Relaxed point defects in Zr5C4N (R-3m)

Each is one defect in a periodic cell, named by the atoms that it adds and removes. Nearby atoms may have rearranged, and its site needn't be the most stable one. Unless it was free, the lattice is the bulk crystal's, which may come from another functional.

One Zr vacancy (C36N9Zr44), relaxed in r2SCAN:
89
Lattice="4.9784 8.6228 0 -9.9568 0 0 -1.6595 0.9581 13.518" pbc="T T T"
Zr -4.983 2.877 0.006
Zr -1.656 2.877 0.003
Zr 1.659 8.618 0.003
C -8.299 0.956 1.372
C -4.98 0.96 1.366
C -1.657 0.956 1.377
C -6.636 3.831 1.37
C -3.322 3.833 1.366
C 0.001 3.829 1.371
C -4.977 6.709 1.372
C -1.664 6.709 1.364
C 1.663 6.708 1.371
Zr -6.643 1.914 2.705
Zr -3.314 1.914 2.706
Zr 0.001 1.916 2.702
Zr -4.979 4.796 2.705
Zr -1.66 4.79 2.687
Zr 1.662 4.789 2.682
Zr -3.319 7.665 2.698
Zr 0 7.666 2.687
Zr 3.32 7.664 2.702
C -8.289 2.871 4.115
C -4.979 2.874 4.131
C -1.668 2.873 4.114
C -6.631 5.742 4.115
C -3.325 5.742 4.114
C -0.001 5.749 4.075
C -4.978 8.623 4.146
C -1.657 8.631 4.114
C 1.656 8.631 4.114
Zr -4.978 0.944 5.392
Zr -6.649 3.839 5.392
Zr -3.307 3.84 5.392
Zr 0.001 3.833 5.384
Zr -1.659 6.706 5.383
Zr 1.659 6.706 5.384
Zr -8.331 0.938 5.457
Zr -1.625 0.938 5.458
Zr -4.978 6.746 5.457
N 0 2.041 6.658
N -1.645 4.799 6.736
N 1.646 4.798 6.736
N -3.21 7.602 6.657
N 0 7.648 6.736
N 3.21 7.603 6.658
N -6.655 1.906 6.769
N -3.301 1.906 6.77
N -4.978 4.81 6.769
Zr -8.317 2.82 8.14
Zr -1.641 2.82 8.141
Zr -0.001 5.749 8.111
Zr -6.601 5.792 8.14
Zr -3.357 5.792 8.141
Zr -1.716 8.634 8.141
Zr 1.716 8.634 8.141
Zr -4.978 2.874 8.152
C -4.979 0.955 9.394
C -1.744 1.007 9.45
C -6.64 3.834 9.395
C -3.316 3.834 9.394
C 0 3.82 9.393
C -1.671 6.714 9.392
C 1.67 6.713 9.393
C -8.211 1.007 9.45
C -4.978 6.608 9.45
Zr -9.958 1.89 10.783
Zr -6.636 1.918 10.827
Zr -3.321 1.917 10.829
Zr -8.293 4.788 10.817
Zr -4.98 4.788 10.827
Zr -1.664 4.787 10.817
Zr -6.616 7.679 10.783
Zr -3.343 7.679 10.781
Zr 0 7.67 10.817
C 0 5.749 12.142
C -4.979 8.623 12.114
C -8.3 2.878 12.153
C -4.977 2.873 12.164
C -1.658 2.878 12.153
C -6.642 5.749 12.153
C -3.314 5.747 12.154
C -1.656 8.62 12.154
C 1.656 8.62 12.153
Zr -8.297 0.96 13.511
Zr -1.661 0.959 13.516
Zr -9.956 3.826 13.507
Zr -8.292 6.709 13.507
Zr -4.98 6.705 13.511
Zr -1.664 6.709 13.503

One N vacancy (C36N8Zr45), relaxed in r2SCAN:
89
Lattice="4.9784 8.6228 0 -9.9568 0 0 -1.6595 0.9581 13.518" pbc="T T T"
Zr -4.978 2.874 0
Zr 1.659 2.875 0.002
Zr 3.318 5.749 0.002
Zr -3.317 5.752 0
Zr -4.977 8.622 0.002
Zr -1.662 8.619 0
C -8.297 0.957 1.372
C -4.981 0.957 1.373
C -1.658 0.957 1.371
C -6.639 3.833 1.37
C -3.319 3.835 1.373
C 0.001 3.834 1.371
C -4.977 6.707 1.372
C -1.661 6.707 1.37
C 1.658 6.705 1.371
Zr -6.633 1.92 2.679
Zr -3.319 1.916 2.689
Zr -0.007 1.919 2.682
Zr -4.979 4.785 2.679
Zr -1.661 4.784 2.68
Zr 1.658 4.791 2.691
Zr -3.321 7.666 2.707
Zr 0.005 7.669 2.68
Zr 3.313 7.669 2.682
C -8.297 2.858 4.123
C -4.977 2.874 4.12
C -1.662 2.873 4.12
C -6.624 5.757 4.123
C -3.318 5.754 4.134
C -0.014 5.757 4.123
C -4.976 8.621 4.133
C -1.663 8.619 4.134
C 1.659 8.625 4.12
Zr -8.299 1.04 5.353
Zr -4.984 0.955 5.376
Zr -1.655 0.955 5.377
Zr -6.63 3.828 5.397
Zr -3.319 3.839 5.376
Zr -0.009 3.829 5.395
Zr -5.05 6.667 5.353
Zr -1.592 6.667 5.35
Zr 1.658 6.716 5.395
N -6.635 1.92 6.759
N -3.318 1.916 6.759
N -0.002 1.922 6.758
N -4.981 4.786 6.759
N -1.657 4.785 6.76
N 1.658 4.791 6.759
N 0.006 7.666 6.76
N 3.313 7.664 6.758
Zr -8.297 2.867 8.142
Zr -4.987 2.879 8.121
Zr -1.65 2.878 8.123
Zr -6.632 5.752 8.142
Zr -0.005 5.751 8.141
Zr 1.661 8.613 8.123
Zr -3.318 5.666 8.165
Zr -5.046 8.662 8.168
Zr -1.588 8.663 8.165
C -1.645 0.95 9.395
C -8.298 0.953 9.384
C -4.992 0.95 9.395
C -6.639 3.833 9.398
C -3.319 3.848 9.395
C 0.002 3.833 9.398
C -4.975 6.71 9.384
C -1.662 6.708 9.386
C 1.66 6.704 9.398
Zr -9.955 1.923 10.838
Zr -6.637 1.922 10.839
Zr -3.318 1.915 10.827
Zr -8.297 4.79 10.829
Zr -4.983 4.787 10.839
Zr -1.653 4.788 10.836
Zr -6.643 7.66 10.838
Zr -3.317 7.664 10.811
Zr 0.006 7.66 10.836
C -8.297 2.871 12.145
C -4.978 2.874 12.148
C -1.66 2.873 12.147
C -3.319 5.75 12.146
C -0.002 5.75 12.147
C -6.635 5.75 12.145
C -4.977 8.622 12.148
C -1.66 8.622 12.146
C 1.66 8.624 12.147
Zr -4.978 0.958 13.516
Zr -3.318 3.832 13.516
Zr -1.661 6.708 13.516
